Relaxed structures from a DFT study of As on Si's site next to interstitial F in Si (Fd-3m)

They can include metastable forms, forms that only their symmetry keeps from distorting, and reference structures, such as a clean host or a free molecule. Many lattices were held, and may come from another functional. Learned potentials proposed many of the starting structures, and made any amorphous part.

A supercell with the defect (1 As, 1 F and 215 Si atoms), relaxed in r2SCAN:
217
Lattice="16.3327 0 0 0 0 16.3327 0 -16.3327 0" pbc="T T T"
Si 6.126 -15.651 0.682
Si 0.715 -15.645 0.701
Si 11.543 -15.621 0.706
Si 3.405 -12.922 0.678
Si 8.841 -12.926 0.686
Si 14.299 -12.896 0.701
Si 0.688 -10.205 0.678
Si 6.124 -10.204 0.682
Si 11.567 -10.204 0.683
Si 3.406 -7.487 0.682
Si 8.845 -7.486 0.681
Si 14.292 -7.485 0.682
Si 0.684 -4.77 0.686
Si 6.125 -4.766 0.681
Si 11.571 -4.769 0.678
Si 14.322 -2.067 0.706
Si 3.406 -2.044 0.683
Si 8.841 -2.039 0.678
Si 4.763 -14.291 2.04
Si 15.65 -14.294 2.042
Si 2.042 -11.569 2.042
Si 7.482 -11.565 2.042
Si 4.764 -8.846 2.043
Si 10.206 -8.845 2.043
Si 15.652 -8.848 2.04
Si 2.046 -6.129 2.042
Si 7.488 -6.123 2.042
Si 12.93 -6.126 2.045
Si 4.766 -3.404 2.043
Si 10.213 -3.398 2.037
Si 7.484 -0.681 2.045
Si 10.184 -14.282 2.065
Si 12.927 -11.553 2.058
Si 15.661 -3.427 2.065
Si 2.058 -0.684 2.058
Si 12.932 -0.678 2.054
Si 3.41 -15.653 3.411
Si 14.289 -15.654 3.411
Si 8.832 -15.65 3.417
Si 0.679 -12.932 3.401
Si 6.123 -12.929 3.403
Si 11.563 -12.926 3.409
Si 3.403 -10.208 3.404
Si 8.846 -10.208 3.404
Si 14.291 -10.2 3.411
Si 0.681 -7.488 3.403
Si 6.126 -7.485 3.403
Si 11.569 -7.486 3.404
Si 3.403 -4.765 3.404
Si 8.851 -4.76 3.399
Si 14.293 -4.779 3.417
Si 0.684 -2.048 3.409
Si 6.125 -2.042 3.404
Si 11.571 -2.039 3.408
Si 2.043 -14.29 4.763
Si 7.476 -14.29 4.773
Si 12.93 -14.287 4.765
Si 4.764 -11.568 4.764
Si 10.208 -11.565 4.768
Si 15.653 -11.568 4.763
Si 2.042 -8.847 4.764
Si 7.486 -8.846 4.763
Si 12.929 -8.843 4.768
Si 4.765 -6.125 4.763
Si 10.208 -6.123 4.762
Si 15.653 -6.135 4.773
Si 2.046 -3.403 4.768
Si 7.488 -3.403 4.762
Si 12.93 -3.406 4.765
Si 4.768 -0.681 4.768
Si 10.205 -0.681 4.765
Si 15.656 -0.681 4.765
Si 0.683 -15.653 6.124
Si 6.118 -15.652 6.131
Si 11.568 -15.651 6.124
Si 3.402 -12.93 6.125
Si 8.847 -12.929 6.127
Si 14.29 -12.927 6.124
Si 0.681 -10.208 6.125
Si 6.125 -10.208 6.124
Si 11.567 -10.204 6.126
Si 3.403 -7.486 6.124
Si 8.847 -7.485 6.124
Si 14.291 -7.492 6.131
Si 0.681 -4.764 6.127
Si 6.126 -4.764 6.124
Si 11.569 -4.766 6.125
Si 3.406 -2.043 6.126
Si 8.845 -2.042 6.125
Si 14.292 -2.043 6.124
Si 4.76 -14.289 7.49
Si 10.21 -14.291 7.487
Si 15.653 -14.29 7.48
Si 2.045 -11.566 7.483
Si 7.486 -11.568 7.486
Si 12.931 -11.565 7.482
Si 15.654 -8.851 7.49
Si 4.765 -8.846 7.484
Si 10.207 -8.846 7.485
Si 2.042 -6.125 7.486
Si 7.486 -6.125 7.484
Si 12.929 -6.129 7.482
Si 4.765 -3.404 7.485
Si 10.206 -3.404 7.483
Si 15.652 -3.401 7.487
Si 2.046 -0.68 7.482
Si 7.482 -0.681 7.482
Si 12.928 -0.683 7.482
Si 3.4 -15.655 8.849
Si 8.839 -15.653 8.839
Si 14.292 -15.652 8.838
Si 0.681 -12.929 8.84
Si 6.125 -12.93 8.847
Si 11.572 -12.922 8.844
Si 3.404 -10.207 8.846
Si 8.846 -10.208 8.847
Si 14.289 -10.211 8.849
Si 0.681 -7.486 8.847
Si 6.125 -7.486 8.846
Si 11.567 -7.487 8.843
Si 3.403 -4.765 8.847
Si 8.846 -4.765 8.846
Si 14.29 -4.772 8.839
Si 0.688 -2.039 8.844
Si 6.124 -2.043 8.843
Si 11.567 -2.044 8.843
Si 2.045 -14.279 10.205
Si 7.487 -14.29 10.207
Si 12.932 -14.292 10.199
Si 4.766 -11.566 10.205
Si 10.208 -11.569 10.208
Si 15.664 -11.566 10.205
Si 2.044 -8.844 10.205
Si 7.486 -8.847 10.207
Si 12.931 -8.843 10.204
Si 4.764 -6.125 10.207
Si 10.208 -6.129 10.204
Si 15.653 -6.124 10.206
Si 2.042 -3.403 10.208
Si 7.482 -3.403 10.204
Si 12.926 -3.419 10.191
Si 4.767 -0.68 10.204
Si 10.192 -0.684 10.192
Si 15.651 -0.679 10.199
Si 11.549 -15.645 11.535
Si 14.299 -2.062 11.534
Si 0.694 -15.655 11.556
Si 6.126 -15.653 11.566
Si 3.41 -12.929 11.568
Si 8.848 -12.932 11.571
Si 14.289 -12.917 11.556
Si 0.681 -10.201 11.568
Si 6.125 -10.208 11.569
Si 11.572 -10.205 11.561
Si 3.402 -7.486 11.569
Si 8.846 -7.488 11.568
Si 14.29 -7.485 11.566
Si 0.679 -4.762 11.57
Si 6.123 -4.764 11.568
Si 11.563 -4.77 11.565
Si 3.406 -2.039 11.561
Si 8.841 -2.048 11.565
Si 12.895 -0.716 12.828
Si 4.77 -14.29 12.929
Si 10.207 -14.294 12.932
Si 2.045 -11.566 12.918
Si 7.487 -11.568 12.929
Si 12.932 -11.56 12.931
Si 4.76 -8.851 12.928
Si 10.209 -8.848 12.93
Si 15.653 -8.841 12.929
Si 2.043 -6.124 12.929
Si 7.476 -6.135 12.929
Si 12.93 -6.126 12.926
Si 4.763 -3.401 12.93
Si 10.184 -3.426 12.921
Si 15.65 -3.403 12.932
Si 2.051 -0.679 12.931
Si 7.485 -0.681 12.926
As 15.588 -14.355 12.994
Si 3.411 -15.652 14.29
Si 8.838 -15.654 14.293
Si 0.694 -12.917 14.293
Si 6.126 -12.927 14.292
Si 11.549 -12.896 14.284
Si 3.4 -10.211 14.294
Si 8.839 -10.2 14.292
Si 14.292 -10.199 14.29
Si 0.683 -7.485 14.292
Si 6.118 -7.493 14.291
Si 11.568 -7.485 14.29
Si 3.411 -4.772 14.292
Si 8.832 -4.779 14.289
Si 14.289 -4.772 14.293
Si 0.715 -2.062 14.284
Si 11.543 -2.067 14.26
Si 6.126 -2.043 14.29
Si 14.067 -15.876 14.515
F 13.042 -0.569 15.541
Si 12.932 -3.416 15.65
Si 10.195 -0.678 15.65
Si 2.051 -14.292 15.65
Si 7.485 -14.287 15.652
Si 12.894 -14.189 15.688
Si 4.767 -11.565 15.651
Si 10.192 -11.553 15.655
Si 15.651 -11.56 15.65
Si 2.046 -8.843 15.651
Si 7.482 -8.843 15.653
Si 12.928 -8.843 15.654
Si 4.768 -6.129 15.653
Si 10.205 -6.126 15.652
Si 15.656 -6.126 15.652
Si 2.058 -3.419 15.656
Si 7.485 -3.406 15.652
Si 4.768 -0.683 15.654
Si 15.755 -0.716 15.688
